Relaxed structures from a DFT study of interstitial Li at the antiphase boundary on (110) in SiC (F-43m)

They can include metastable forms and reference structures, such as a clean host or a free molecule. Learned potentials proposed many of the starting structures, and made any amorphous part.

A guest at one site (C176LiSi176, charge +1), relaxed in r2SCAN:
353
Lattice="6.1609 -8.7129 0 6.1609 8.7129 0 0 0 34.0665" pbc="T T T"
Si 4.612 -6.337 0.653
Si 7.701 -6.335 0.655
C 6.155 -5.249 0.654
Si 1.54 -1.976 0.659
Si 4.616 -1.969 0.651
Si 7.701 -1.969 0.655
Si 10.786 -1.969 0.651
C 3.079 -0.885 0.668
C 6.16 -0.885 0.675
C 9.242 -0.885 0.675
Si 4.629 2.376 0.653
Si 7.701 2.382 0.659
C 3.086 3.464 0.654
C 6.162 3.472 0.672
C 9.24 3.472 0.672
C 6.162 7.828 0.668
Si 6.155 -8.517 2.21
Si 3.07 -4.153 2.213
Si 6.101 -4.151 2.154
Si 9.301 -4.151 2.154
C 4.604 -3.053 2.196
C 7.701 -3.061 2.203
Si 3.086 0.196 2.21
Si 6.158 0.216 2.21
Si 9.244 0.216 2.21
C 1.54 1.277 2.189
C 4.617 1.299 2.2
C 7.701 1.297 2.201
C 10.785 1.299 2.2
Si 6.171 4.56 2.213
C 4.637 5.659 2.196
C 7.701 5.653 2.202
Si 7.701 -6.417 3.736
Si 4.612 -6.335 3.737
Si 1.54 -1.976 3.737
Si 4.617 -1.972 3.737
Si 10.785 -1.972 3.737
Si 7.701 -1.89 3.741
Si 4.629 2.378 3.737
Si 7.701 2.383 3.737
C 6.159 -5.246 3.773
Li 7.701 -4.155 3.755
C 3.081 -0.887 3.773
C 6.149 -0.868 3.773
C 9.253 -0.868 3.773
C 3.082 3.467 3.773
C 6.16 3.473 3.773
C 9.242 3.473 3.773
C 6.16 7.826 3.773
Si 6.155 -8.514 5.336
Si 3.071 -4.148 5.332
C 4.606 -3.056 5.258
C 7.701 -3.054 5.262
Si 3.086 0.199 5.336
Si 6.158 0.22 5.336
Si 9.244 0.22 5.336
C 1.54 1.274 5.267
C 4.616 1.297 5.255
C 7.701 1.296 5.253
C 10.786 1.297 5.255
Si 6.171 4.565 5.332
C 4.635 5.657 5.258
C 7.701 5.651 5.253
Si 6.107 -4.144 5.392
Si 9.296 -4.144 5.392
Si 4.613 -6.346 6.791
Si 7.701 -6.343 6.789
Si 1.54 -1.986 6.786
Si 4.617 -1.98 6.793
Si 7.701 -1.975 6.797
Si 10.786 -1.98 6.793
Si 4.629 2.367 6.791
Si 7.701 2.373 6.786
C 6.156 -5.25 6.929
C 3.08 -0.89 6.914
C 6.159 -0.886 6.908
C 9.243 -0.887 6.908
C 3.085 3.463 6.929
C 6.162 3.469 6.91
C 9.24 3.469 6.91
C 6.161 7.823 6.914
C 6.16 -4.559 8.407
C 3.08 -0.2 8.399
C 6.162 -0.202 8.398
C 9.241 -0.202 8.398
C 3.081 4.154 8.407
C 6.161 4.155 8.397
C 9.241 4.155 8.397
C 6.162 8.513 8.399
Si 4.619 -3.465 8.538
Si 7.701 -3.467 8.54
Si 1.54 0.891 8.538
Si 4.621 0.889 8.537
Si 7.701 0.892 8.534
Si 10.781 0.889 8.537
Si 4.622 5.247 8.538
Si 7.701 5.248 8.534
Si 6.16 -5.66 9.99
Si 3.08 -1.301 9.986
Si 6.161 -1.302 9.985
Si 9.242 -1.302 9.985
Si 3.081 3.053 9.99
Si 6.161 3.055 9.984
Si 9.241 3.055 9.984
Si 6.162 7.412 9.986
C 4.62 -2.382 10.053
C 7.701 -2.383 10.053
C 1.54 1.973 10.054
C 4.621 1.973 10.053
C 7.701 1.973 10.052
C 10.781 1.973 10.053
C 4.621 6.33 10.053
C 7.701 6.33 10.052
C 6.161 -4.561 11.532
C 3.081 -0.205 11.53
C 6.161 -0.205 11.529
C 9.241 -0.205 11.529
C 3.081 4.152 11.532
C 6.161 4.152 11.529
C 9.241 4.152 11.529
C 6.161 8.508 11.53
Si 4.62 -3.475 11.572
Si 7.701 -3.475 11.573
Si 1.54 0.881 11.573
Si 4.621 0.881 11.572
Si 7.701 0.882 11.571
Si 10.781 0.881 11.572
Si 4.621 5.238 11.572
Si 7.701 5.238 11.571
Si 6.161 -5.655 13.088
C 4.621 -2.386 13.098
C 7.701 -2.386 13.098
Si 3.08 -1.299 13.087
Si 6.161 -1.298 13.087
Si 9.241 -1.298 13.087
C 1.54 1.971 13.099
C 4.621 1.971 13.098
C 7.701 1.971 13.098
C 10.782 1.971 13.098
Si 3.081 3.058 13.088
Si 6.161 3.058 13.087
Si 9.241 3.058 13.087
C 4.621 6.327 13.098
C 7.701 6.327 13.098
Si 6.161 7.414 13.087
C 6.161 -4.563 14.626
Si 4.621 -3.474 14.636
Si 7.701 -3.474 14.636
C 3.081 -0.207 14.625
C 6.161 -0.207 14.625
C 9.241 -0.207 14.625
Si 1.54 0.882 14.636
Si 4.621 0.882 14.636
Si 7.701 0.882 14.636
Si 10.782 0.882 14.636
C 3.081 4.15 14.626
C 6.161 4.15 14.625
C 9.241 4.15 14.625
Si 4.621 5.239 14.636
Si 7.701 5.239 14.636
C 6.161 8.506 14.625
Si 6.161 -5.654 16.172
C 4.621 -2.385 16.168
C 7.701 -2.385 16.168
Si 3.081 -1.297 16.172
Si 6.161 -1.297 16.171
Si 9.241 -1.297 16.171
C 1.54 1.971 16.169
C 4.621 1.971 16.168
C 7.701 1.971 16.168
C 10.782 1.971 16.168
Si 3.081 3.059 16.172
Si 6.161 3.059 16.171
Si 9.241 3.059 16.171
C 4.621 6.327 16.168
C 7.701 6.327 16.168
Si 6.161 7.415 16.172
C 6.161 -4.563 17.712
Si 4.621 -3.474 17.707
Si 7.701 -3.474 17.707
C 3.081 -0.207 17.712
C 6.161 -0.207 17.712
C 9.241 -0.207 17.712
Si 1.54 0.882 17.707
Si 4.621 0.882 17.707
Si 7.701 0.882 17.707
Si 10.782 0.882 17.707
C 3.081 4.15 17.712
C 6.161 4.15 17.712
C 9.241 4.15 17.712
Si 4.621 5.239 17.707
Si 7.701 5.239 17.707
C 6.161 8.506 17.712
C 4.621 -2.386 19.238
C 7.701 -2.386 19.238
C 1.54 1.971 19.238
C 4.621 1.971 19.238
C 7.701 1.971 19.238
C 10.782 1.971 19.238
C 4.621 6.327 19.238
C 7.701 6.327 19.238
Si 6.161 -5.655 19.256
Si 3.081 -1.298 19.256
Si 6.161 -1.298 19.256
Si 9.241 -1.298 19.256
Si 3.081 3.058 19.256
Si 6.161 3.058 19.256
Si 9.241 3.058 19.256
Si 6.161 7.414 19.256
C 6.161 -4.561 20.807
Si 4.621 -3.475 20.771
Si 7.701 -3.475 20.771
C 3.081 -0.205 20.807
C 6.161 -0.205 20.806
C 9.241 -0.205 20.807
Si 1.54 0.881 20.771
Si 4.621 0.881 20.771
Si 7.701 0.881 20.771
Si 10.782 0.881 20.771
C 3.081 4.151 20.806
C 6.161 4.151 20.807
C 9.241 4.151 20.807
Si 4.621 5.238 20.771
Si 7.701 5.238 20.771
C 6.161 8.508 20.807
C 4.621 -2.383 22.283
C 7.701 -2.383 22.283
C 1.54 1.973 22.283
C 4.621 1.973 22.283
C 7.701 1.973 22.283
C 10.782 1.973 22.283
C 4.621 6.33 22.283
C 7.701 6.33 22.283
Si 6.161 -5.658 22.357
Si 3.081 -1.302 22.357
Si 6.161 -1.302 22.357
Si 9.241 -1.302 22.357
Si 3.081 3.055 22.357
Si 6.161 3.055 22.357
Si 9.241 3.055 22.357
Si 6.161 7.411 22.357
Si 4.621 -3.465 23.805
Si 7.701 -3.465 23.805
Si 1.54 0.891 23.805
Si 4.621 0.891 23.805
Si 7.701 0.891 23.805
Si 10.782 0.891 23.805
Si 4.621 5.248 23.805
Si 7.701 5.248 23.805
C 6.161 -4.558 23.937
C 3.081 -0.201 23.937
C 6.161 -0.202 23.937
C 9.241 -0.201 23.937
C 3.081 4.155 23.937
C 6.161 4.155 23.938
C 9.241 4.155 23.937
C 6.161 8.511 23.937
C 6.161 -5.245 25.422
C 3.08 -0.889 25.423
C 6.161 -0.889 25.423
C 9.241 -0.889 25.423
C 3.081 3.468 25.422
C 6.161 3.468 25.423
C 9.241 3.468 25.423
C 6.161 7.824 25.423
Si 4.621 -6.339 25.55
Si 7.701 -6.339 25.55
Si 4.621 -1.982 25.55
Si 7.701 -1.982 25.55
Si 10.782 -1.982 25.55
Si 4.621 2.374 25.55
Si 1.54 -1.983 25.55
Si 7.701 2.374 25.55
Si 6.161 -8.502 26.998
Si 3.08 -4.145 26.998
Si 6.161 -4.145 26.997
Si 9.242 -4.145 26.997
Si 3.08 0.211 26.998
Si 6.161 0.211 26.998
Si 9.241 0.211 26.998
Si 6.161 4.568 26.998
C 4.621 -3.064 27.077
C 7.701 -3.065 27.077
C 1.54 1.292 27.077
C 4.621 1.292 27.077
C 7.701 1.292 27.077
C 10.782 1.292 27.077
C 4.621 5.648 27.077
C 7.701 5.648 27.077
Si 4.62 -6.329 28.584
Si 7.701 -6.329 28.584
C 6.161 -5.243 28.553
Si 1.54 -1.972 28.585
Si 4.62 -1.972 28.584
Si 7.701 -1.972 28.585
Si 10.782 -1.972 28.584
C 3.08 -0.886 28.554
C 6.161 -0.886 28.554
C 9.241 -0.886 28.554
Si 4.621 2.384 28.584
Si 7.701 2.384 28.585
C 3.081 3.47 28.552
C 6.161 3.471 28.554
C 9.241 3.471 28.554
C 6.161 7.827 28.554
Si 6.161 -8.506 30.099
Si 3.08 -4.149 30.1
Si 6.16 -4.149 30.096
Si 9.242 -4.149 30.096
C 4.62 -3.062 30.122
C 7.701 -3.063 30.122
Si 3.08 0.207 30.099
Si 6.161 0.207 30.1
Si 9.241 0.207 30.1
C 1.54 1.294 30.122
C 4.621 1.294 30.122
C 7.701 1.294 30.123
C 10.781 1.294 30.122
Si 6.161 4.563 30.1
C 4.621 5.651 30.122
C 7.701 5.651 30.123
Si 4.619 -6.331 31.648
Si 7.701 -6.33 31.647
C 6.16 -5.242 31.645
Si 4.62 -1.973 31.648
Si 7.701 -1.973 31.648
Si 10.782 -1.973 31.648
C 3.08 -0.884 31.649
C 6.161 -0.886 31.65
C 9.241 -0.886 31.65
Si 4.622 2.382 31.648
C 3.081 3.471 31.645
C 6.161 7.828 31.649
Si 1.54 -1.974 31.65
Si 7.701 2.382 31.651
C 6.161 3.472 31.65
C 9.241 3.472 31.65
Si 6.161 -8.508 33.185
Si 3.079 -4.151 33.187
Si 6.159 -4.15 33.174
Si 9.243 -4.15 33.174
C 4.62 -3.062 33.192
C 7.701 -3.063 33.196
Si 3.08 0.205 33.185
Si 6.162 0.204 33.185
Si 9.24 0.204 33.185
C 1.54 1.295 33.192
C 4.622 1.291 33.192
C 7.701 1.293 33.195
C 10.78 1.291 33.192
Si 6.162 4.562 33.187
C 4.621 5.651 33.192
C 7.701 5.651 33.194

A guest at one site (C176LiSi176, charge +1), relaxed in r2SCAN:
353
Lattice="6.1609 -8.7129 0 6.1609 8.7129 0 0 0 34.0665" pbc="T T T"
Si 4.562 -6.33 0.611
Si 7.76 -6.33 0.611
C 6.161 -5.236 0.675
Si 1.546 -1.983 0.665
Si 4.618 -1.964 0.663
Si 7.704 -1.964 0.663
Si 10.776 -1.983 0.665
C 3.076 -0.879 0.677
C 6.161 -0.881 0.678
C 9.245 -0.879 0.677
Si 4.631 2.38 0.667
Si 7.69 2.38 0.667
C 3.096 3.481 0.673
C 6.161 3.475 0.679
C 9.225 3.481 0.673
C 6.161 7.814 0.669
Si 6.161 -8.591 2.226
Li 6.161 -6.327 2.217
Si 3.076 -4.148 2.225
Si 6.161 -4.064 2.223
Si 9.245 -4.148 2.225
C 4.609 -3.043 2.208
C 7.713 -3.043 2.208
Si 3.089 0.202 2.225
Si 6.161 0.206 2.225
Si 9.233 0.202 2.225
C 1.543 1.295 2.209
C 4.62 1.298 2.208
C 7.702 1.298 2.208
C 10.779 1.295 2.209
Si 6.161 4.561 2.225
C 4.62 5.651 2.209
C 7.701 5.651 2.209
Si 4.631 2.381 3.748
Si 7.69 2.381 3.748
Si 4.559 -6.33 3.806
Si 7.762 -6.33 3.806
C 6.161 -5.242 3.78
Si 1.546 -1.983 3.751
Si 4.618 -1.963 3.752
Si 7.704 -1.963 3.752
Si 10.776 -1.983 3.751
C 3.076 -0.881 3.782
C 6.161 -0.883 3.78
C 9.245 -0.881 3.782
C 3.097 3.48 3.786
C 6.161 3.473 3.78
C 9.224 3.48 3.786
C 6.161 7.812 3.791
Si 6.161 -8.507 5.345
Si 3.075 -4.14 5.348
Si 6.161 -4.139 5.345
Si 9.246 -4.14 5.348
C 4.619 -3.064 5.256
C 7.702 -3.064 5.256
Si 3.089 0.203 5.347
Si 6.161 0.21 5.34
Si 9.233 0.203 5.347
C 1.546 1.284 5.279
C 4.621 1.293 5.26
C 7.7 1.292 5.26
C 10.776 1.284 5.279
Si 6.161 4.565 5.341
C 4.622 5.649 5.263
C 7.7 5.649 5.263
Si 4.619 -6.338 6.805
Si 7.703 -6.338 6.805
Si 1.54 -1.984 6.794
Si 4.623 -1.986 6.793
Si 7.699 -1.986 6.793
Si 10.782 -1.984 6.794
Si 4.622 2.372 6.792
Si 7.7 2.372 6.792
C 6.161 -5.246 6.913
C 3.082 -0.893 6.918
C 6.161 -0.889 6.914
C 9.239 -0.893 6.918
C 3.081 3.468 6.917
C 6.161 3.468 6.915
C 9.24 3.468 6.917
C 6.161 7.825 6.916
C 6.161 -4.559 8.402
C 3.081 -0.203 8.402
C 6.161 -0.202 8.401
C 9.241 -0.203 8.402
C 3.081 4.155 8.403
C 6.161 4.154 8.402
C 9.241 4.155 8.403
C 6.161 8.511 8.403
Si 4.621 -3.467 8.539
Si 7.701 -3.467 8.539
Si 1.54 0.888 8.544
Si 4.621 0.89 8.538
Si 7.701 0.89 8.538
Si 10.781 0.888 8.544
Si 4.621 5.247 8.539
Si 7.7 5.247 8.539
Si 6.161 -5.66 9.989
Si 3.08 -1.303 9.988
Si 6.161 -1.302 9.987
Si 9.241 -1.303 9.988
Si 3.081 3.054 9.989
Si 6.161 3.054 9.987
Si 9.24 3.054 9.989
Si 6.161 7.409 9.989
C 4.621 -2.384 10.056
C 7.701 -2.384 10.056
C 1.54 1.972 10.059
C 4.621 1.972 10.056
C 7.701 1.972 10.056
C 10.781 1.972 10.059
C 4.62 6.329 10.057
C 7.701 6.329 10.057
C 6.161 -4.562 11.533
C 3.08 -0.206 11.533
C 6.161 -0.206 11.533
C 9.241 -0.206 11.533
C 3.08 4.151 11.533
C 6.161 4.15 11.533
C 9.241 4.151 11.533
C 6.161 8.507 11.534
Si 4.62 -3.476 11.574
Si 7.701 -3.476 11.574
Si 1.54 0.88 11.576
Si 4.621 0.88 11.574
Si 7.701 0.88 11.574
Si 10.781 0.88 11.576
Si 4.621 5.237 11.574
Si 7.701 5.237 11.574
Si 6.161 -5.656 13.09
C 4.621 -2.387 13.101
C 7.701 -2.387 13.101
Si 3.08 -1.3 13.089
Si 6.161 -1.3 13.089
Si 9.241 -1.3 13.089
C 1.54 1.97 13.102
C 4.62 1.969 13.101
C 7.701 1.969 13.101
C 10.781 1.97 13.102
Si 3.08 3.057 13.09
Si 6.161 3.057 13.089
Si 9.241 3.057 13.09
C 4.62 6.326 13.102
C 7.701 6.326 13.102
Si 6.161 7.413 13.09
C 6.161 -4.564 14.628
Si 4.62 -3.476 14.638
Si 7.701 -3.476 14.638
C 3.08 -0.208 14.628
C 6.161 -0.208 14.628
C 9.241 -0.208 14.628
Si 1.54 0.881 14.639
Si 4.62 0.881 14.638
Si 7.701 0.881 14.638
Si 10.781 0.881 14.639
C 3.08 4.148 14.628
C 6.161 4.148 14.628
C 9.241 4.148 14.628
Si 4.62 5.237 14.638
Si 7.701 5.237 14.638
C 6.161 8.505 14.629
Si 6.161 -5.655 16.174
C 4.62 -2.387 16.172
C 7.701 -2.387 16.172
Si 3.08 -1.299 16.174
Si 6.161 -1.299 16.174
Si 9.241 -1.299 16.174
C 1.54 1.97 16.172
C 4.62 1.97 16.172
C 7.701 1.97 16.172
C 10.781 1.97 16.172
Si 3.08 3.058 16.174
Si 6.161 3.058 16.174
Si 9.241 3.058 16.174
C 4.62 6.326 16.172
C 7.701 6.326 16.172
Si 6.161 7.414 16.174
C 6.161 -4.564 17.715
Si 4.62 -3.476 17.709
Si 7.701 -3.476 17.709
C 3.08 -0.208 17.715
C 6.161 -0.208 17.715
C 9.241 -0.208 17.715
Si 1.54 0.881 17.709
Si 4.62 0.881 17.709
Si 7.701 0.881 17.709
Si 10.781 0.881 17.709
C 3.08 4.148 17.715
C 6.161 4.148 17.715
C 9.241 4.148 17.715
Si 4.62 5.237 17.709
Si 7.701 5.237 17.709
C 6.161 8.505 17.715
C 4.62 -2.387 19.242
C 7.701 -2.387 19.242
C 1.54 1.969 19.242
C 4.62 1.969 19.242
C 7.701 1.969 19.242
C 10.781 1.97 19.242
C 4.62 6.326 19.242
C 7.701 6.326 19.242
Si 6.161 -5.656 19.258
Si 3.08 -1.3 19.258
Si 6.161 -1.3 19.258
Si 9.241 -1.3 19.258
Si 3.08 3.057 19.258
Si 6.161 3.057 19.258
Si 9.241 3.057 19.258
Si 6.161 7.413 19.258
C 6.161 -4.563 20.81
Si 4.62 -3.476 20.773
Si 7.701 -3.476 20.773
C 3.08 -0.206 20.81
C 6.161 -0.206 20.81
C 9.241 -0.206 20.81
Si 1.54 0.88 20.773
Si 4.62 0.88 20.773
Si 7.701 0.88 20.773
Si 10.781 0.88 20.773
C 3.08 4.15 20.81
C 6.161 4.15 20.81
C 9.241 4.15 20.81
Si 4.62 5.237 20.773
Si 7.701 5.237 20.773
C 6.161 8.507 20.81
C 4.62 -2.384 22.287
C 7.701 -2.384 22.287
C 1.54 1.972 22.287
C 4.62 1.972 22.287
C 7.701 1.972 22.287
C 10.781 1.972 22.287
C 4.62 6.329 22.287
C 7.701 6.329 22.287
Si 6.161 -5.659 22.359
Si 3.08 -1.303 22.359
Si 6.161 -1.303 22.359
Si 9.241 -1.303 22.359
Si 3.08 3.054 22.359
Si 6.161 3.054 22.36
Si 9.241 3.054 22.359
Si 6.161 7.41 22.359
Si 4.62 -3.466 23.808
Si 7.701 -3.466 23.808
Si 1.54 0.89 23.808
Si 4.62 0.89 23.808
Si 7.701 0.89 23.808
Si 10.781 0.89 23.808
Si 4.62 5.247 23.808
Si 7.701 5.247 23.808
C 6.161 -4.558 23.941
C 3.08 -0.202 23.941
C 6.161 -0.202 23.941
C 9.241 -0.202 23.941
C 3.08 4.154 23.941
C 6.161 4.154 23.941
C 9.241 4.154 23.941
C 6.161 8.511 23.941
C 6.161 -5.246 25.426
C 3.08 -0.889 25.426
C 6.161 -0.889 25.427
C 9.241 -0.889 25.426
C 3.08 3.467 25.426
C 6.161 3.467 25.427
C 9.241 3.467 25.426
C 6.161 7.823 25.426
Si 4.62 -6.339 25.552
Si 7.701 -6.339 25.552
Si 1.54 -1.983 25.553
Si 4.621 -1.983 25.553
Si 7.701 -1.983 25.553
Si 10.781 -1.983 25.553
Si 4.621 2.373 25.553
Si 7.701 2.373 25.553
Si 6.161 -8.502 27
Si 3.08 -4.145 27.001
Si 6.161 -4.145 27.001
Si 9.241 -4.145 27.001
Si 3.081 0.211 27.001
Si 6.161 0.211 27.001
Si 9.241 0.211 27.001
Si 6.161 4.567 27.001
C 4.621 -3.065 27.081
C 7.701 -3.065 27.081
C 1.54 1.292 27.079
C 4.621 1.292 27.081
C 7.701 1.292 27.081
C 10.781 1.292 27.079
C 4.621 5.648 27.081
C 7.701 5.648 27.081
Si 4.62 -6.328 28.585
Si 7.701 -6.328 28.585
C 6.161 -5.243 28.558
Si 1.54 -1.972 28.588
Si 4.621 -1.972 28.588
Si 7.701 -1.972 28.588
Si 10.781 -1.972 28.588
C 3.08 -0.886 28.558
C 6.161 -0.886 28.559
C 9.241 -0.886 28.558
Si 4.621 2.384 28.588
Si 7.701 2.384 28.588
C 3.081 3.471 28.558
C 6.161 3.471 28.559
C 9.241 3.471 28.558
C 6.161 7.827 28.558
Si 6.161 -8.505 30.101
Si 3.08 -4.148 30.102
Si 6.161 -4.148 30.101
Si 9.242 -4.148 30.102
C 4.621 -3.062 30.127
C 7.701 -3.062 30.127
Si 3.082 0.207 30.102
Si 6.161 0.207 30.104
Si 9.24 0.207 30.102
C 1.54 1.294 30.122
C 4.621 1.295 30.127
C 7.701 1.295 30.127
C 10.781 1.294 30.122
Si 6.161 4.564 30.104
C 4.621 5.652 30.126
C 7.7 5.652 30.126
Si 4.618 -6.328 31.642
Si 7.703 -6.328 31.642
C 6.161 -5.241 31.655
Si 1.54 -1.973 31.653
Si 4.622 -1.974 31.653
Si 7.7 -1.974 31.653
Si 10.782 -1.973 31.653
C 3.082 -0.886 31.652
C 6.161 -0.884 31.655
C 9.24 -0.886 31.652
Si 4.622 2.383 31.654
Si 7.7 2.383 31.654
C 3.081 3.473 31.653
C 6.161 3.473 31.655
C 9.241 3.473 31.653
C 6.161 7.83 31.654
Si 6.161 -8.511 33.19
Si 3.075 -4.145 33.185
Si 6.161 -4.143 33.185
Si 9.246 -4.145 33.185
C 4.619 -3.061 33.201
C 7.702 -3.061 33.201
Si 3.088 0.2 33.187
Si 6.161 0.206 33.192
Si 9.233 0.2 33.187
C 1.545 1.288 33.182
C 4.621 1.295 33.199
C 7.7 1.295 33.199
C 10.776 1.288 33.182
Si 6.161 4.561 33.193
C 4.622 5.652 33.196
C 7.7 5.652 33.196
